Relaxed surfaces of RbYMnTe3 (Cmcm)

Miller indices refer to the conventional cell with roughly a = 4.4 Å, b = 16.7 Å, c = 11.7 Å. A slab's termination, or an adsorbate's site, needn't be the most stable one. Unless it was free, the lattice is the bulk crystal's, which may come from another functional.

A (010) slab (12 Mn, 12 Rb, 36 Te and 12 Y atoms), relaxed in r2SCAN+rVV10 with the first 28 atoms held:
72
Lattice="8.8348 0 0 0 11.675 0 0 0 39.9321" pbc="T T F"
Rb 2.211 2.919 15.924
Rb 6.628 2.919 15.924
Rb 0.002 8.756 16.034
Rb 4.419 8.756 16.034
Te 0.002 0.655 17.905
Te 4.42 0.655 17.905
Te 0.002 5.182 17.905
Te 4.42 5.182 17.905
Te 2.211 8.756 18.934
Te 6.628 8.756 18.934
Mn 0.002 2.919 19.355
Mn 4.42 2.919 19.355
Y 2.211 0 19.966
Y 6.628 0 19.966
Y 2.211 5.837 19.966
Y 6.628 5.837 19.966
Mn 0.002 8.756 20.577
Mn 4.419 8.756 20.577
Te 2.211 2.919 20.998
Te 6.629 2.919 20.998
Te 0.002 6.493 22.027
Te 4.42 6.493 22.027
Te 0.002 11.019 22.027
Te 4.42 11.019 22.027
Rb 0.003 2.919 23.899
Rb 4.42 2.919 23.899
Rb 2.211 8.756 24.008
Rb 6.628 8.756 24.008
Rb 4.46 2.919 8.262
Rb 2.183 8.756 8.42
Te 2.203 0.614 9.907
Te 6.641 0.636 9.945
Te 2.203 5.224 9.907
Te 6.641 5.201 9.945
Te 4.47 8.756 10.995
Te 8.778 8.756 11.01
Mn 2.166 2.919 11.311
Mn 6.668 2.919 11.352
Y 4.432 5.845 12
Y 8.825 5.845 12.007
Y 4.432 11.667 12
Y 8.825 11.667 12.007
Mn 2.212 8.756 12.602
Mn 6.62 8.756 12.68
Te 0.02 2.919 13.016
Te 4.397 2.919 12.961
Te 2.211 6.49 14.055
Te 6.627 6.471 14.088
Te 2.211 11.023 14.055
Te 6.627 11.042 14.088
Te 2.212 0.633 25.844
Te 2.212 5.204 25.844
Te 6.628 0.652 25.877
Te 6.628 5.185 25.877
Te 8.819 8.756 26.916
Te 4.442 8.756 26.972
Mn 2.219 2.919 27.252
Mn 6.627 2.919 27.33
Y 0.015 0.008 27.925
Y 4.407 0.008 27.932
Y 0.015 5.83 27.925
Y 4.407 5.83 27.932
Mn 2.171 8.756 28.58
Mn 6.673 8.756 28.621
Te 0.061 2.919 28.922
Te 4.369 2.919 28.937
Te 2.198 6.474 29.988
Te 6.636 6.451 30.026
Te 2.198 11.039 29.988
Te 6.636 11.061 30.026
Rb 6.657 2.919 31.512
Rb 4.38 8.756 31.67
